Relaxed structures: F-43m InP(110) on R-3m RbErS2(10-14)

3 cells of InP(110) on 2 of RbErS2(10-14), with [1-10] along [1-210]; the film is strained by +0.8% and −3.9% in the plane and +0.7% along its normal. The learned potential PET-MAD placed the film on the substrate, for up to three pairs of terminations. DFT then relaxed up to 6 Å on each side of the interface, with the rest of the substrate held and the rest of the film rigid, and the same atoms of each slab alone.

The interface (14 Er, 33 In, 33 P, 14 Rb and 28 S atoms), relaxed in r2SCAN+rVV10:
122
Lattice="3.9993 0 0 0 17.8001 0 0 0 56" pbc="T T F"
S 2.002 0.622 6.922
Rb 0.006 6.866 6.873
S 2.002 9.522 6.922
Rb 0.006 15.766 6.873
Er 0 2.354 7.365
S 2.001 4.267 7.352
Er 0 11.254 7.365
S 2.001 13.167 7.352
S 0.001 2.446 10.011
S 0.001 11.346 10.011
Er 1.999 4.362 10.116
Rb 2.002 8.732 10.105
Er 1.999 13.262 10.116
Rb 2.002 17.632 10.105
S 0 6.201 10.326
S 0 15.101 10.326
S 2 4.314 12.903
S 2 13.214 12.903
Rb 0 1.712 13.132
Er 0 6.162 13.132
Rb 0 10.612 13.132
Er 0 15.062 13.132
S 2 8.009 13.361
S 2 16.91 13.361
S 0 6.111 15.864
S 0 15.011 15.864
Rb 2 3.509 16.093
Er 2 7.959 16.093
Rb 2 12.409 16.093
Er 2 16.859 16.093
S 0 0.906 16.322
S 0 9.807 16.322
S 2 7.908 18.824
S 2 16.808 18.824
Er 0 0.856 19.053
Rb 0 5.306 19.053
Er 0 9.756 19.053
Rb 0 14.206 19.053
S 2 2.704 19.282
S 2 11.604 19.282
S 0 9.707 21.749
S 0 0.819 21.807
Er 1.999 11.511 21.973
Er 2.002 2.68 22.065
Rb 2.001 7.2 22.075
Rb 2.001 15.971 22.064
S 0.002 4.523 22.301
S 0 13.416 22.308
S 1.998 11.278 24.581
S 2.005 2.685 24.863
Rb 0.059 17.676 24.88
Er 0.003 4.536 25.013
Er 3.997 13.002 24.983
S 2 6.464 25.206
Rb 3.998 9.038 25.554
S 1.998 14.727 25.726
P 3.993 11.803 27.668
P 3.995 5.15 27.877
In 1.996 6.623 27.898
In 1.994 13.317 27.947
P 3.965 17.567 27.931
In 1.966 1.108 28.465
P 1.991 8.63 29.655
In 3.991 10.261 29.719
In 3.982 16.174 30.039
P 1.983 14.674 30.068
In 3.986 4.279 30.203
P 1.986 2.796 30.259
In 1.987 7.391 31.974
P 3.986 11.56 31.993
In 1.986 13.129 32.1
P 3.988 17.569 32.147
In 1.989 1.249 32.22
P 3.986 5.848 32.154
P 1.988 2.763 34.198
In 3.986 4.295 34.198
P 1.988 8.696 34.198
In 3.986 10.228 34.198
P 1.988 14.629 34.198
In 3.986 16.161 34.198
In 1.986 1.328 36.294
P 3.987 5.729 36.295
In 1.986 7.261 36.294
P 3.987 11.663 36.295
In 1.986 13.195 36.294
P 3.987 17.596 36.295
P 1.988 2.763 38.391
In 3.986 4.295 38.391
P 1.988 8.696 38.391
In 3.986 10.228 38.391
P 1.988 14.629 38.391
In 3.986 16.161 38.391
In 1.986 1.328 40.487
P 3.987 5.729 40.487
In 1.986 7.261 40.487
P 3.987 11.663 40.487
In 1.986 13.195 40.487
P 3.987 17.596 40.487
P 1.988 2.763 42.584
In 3.986 4.295 42.583
P 1.988 8.696 42.584
In 3.986 10.228 42.583
P 1.988 14.629 42.584
In 3.986 16.161 42.583
In 1.991 1.302 44.639
In 1.991 7.236 44.639
In 1.991 13.169 44.639
P 3.991 5.696 44.705
P 3.991 11.63 44.705
P 3.991 17.563 44.705
P 1.997 2.753 46.742
P 1.997 8.687 46.742
P 1.997 14.62 46.742
In 3.997 4.283 46.859
In 3.997 10.216 46.859
In 3.997 16.149 46.859
In 1.991 0.903 48.415
In 1.991 6.837 48.415
In 1.991 12.77 48.415
P 3.993 5.545 49.102
P 3.993 11.479 49.102
P 3.993 17.412 49.102

The strained slab of F-43m InP(110) alone (33 In and 33 P atoms), relaxed in r2SCAN+rVV10:
66
Lattice="3.9993 0 0 0 17.8001 0 0 0 34.56" pbc="T T F"
P 3.984 5.541 6.554
P 3.985 11.474 6.554
P 3.984 17.407 6.554
In 1.984 0.905 7.248
In 1.984 6.838 7.249
In 1.985 12.772 7.248
In 3.984 4.299 8.796
In 3.985 10.233 8.796
In 3.985 16.166 8.796
P 1.985 2.764 8.927
P 1.986 8.697 8.927
P 1.985 14.631 8.927
In 1.986 1.307 11.024
P 3.985 5.698 10.963
In 1.986 7.24 11.024
P 3.986 11.632 10.963
In 1.986 13.173 11.024
P 3.985 17.565 10.963
P 1.986 2.765 13.089
In 3.984 4.297 13.089
P 1.986 8.698 13.089
In 3.984 10.23 13.089
P 1.986 14.631 13.089
In 3.984 16.163 13.089
In 1.984 1.33 15.185
P 3.985 5.731 15.186
In 1.984 7.264 15.185
P 3.985 11.665 15.186
In 1.984 13.197 15.185
P 3.985 17.598 15.186
P 1.986 2.765 17.282
In 3.984 4.297 17.282
P 1.986 8.698 17.282
In 3.984 10.23 17.282
P 1.986 14.631 17.282
In 3.984 16.163 17.282
In 1.984 1.33 19.378
P 3.985 5.731 19.378
In 1.984 7.264 19.378
P 3.985 11.665 19.378
In 1.984 13.197 19.378
P 3.985 17.598 19.378
P 1.986 2.765 21.475
In 3.984 4.297 21.474
P 1.986 8.698 21.475
In 3.984 10.23 21.474
P 1.986 14.631 21.475
In 3.984 16.163 21.474
In 1.989 1.304 23.53
In 1.989 7.238 23.53
In 1.989 13.171 23.53
P 3.989 5.698 23.596
P 3.989 11.632 23.596
P 3.989 17.565 23.596
P 1.995 2.756 25.633
P 1.995 8.689 25.633
P 1.995 14.622 25.633
In 3.994 4.285 25.75
In 3.994 10.218 25.75
In 3.994 16.151 25.75
In 1.989 0.905 27.306
In 1.989 6.839 27.306
In 1.989 12.772 27.306
P 3.991 5.547 27.993
P 3.991 11.481 27.993
P 3.991 17.414 27.993
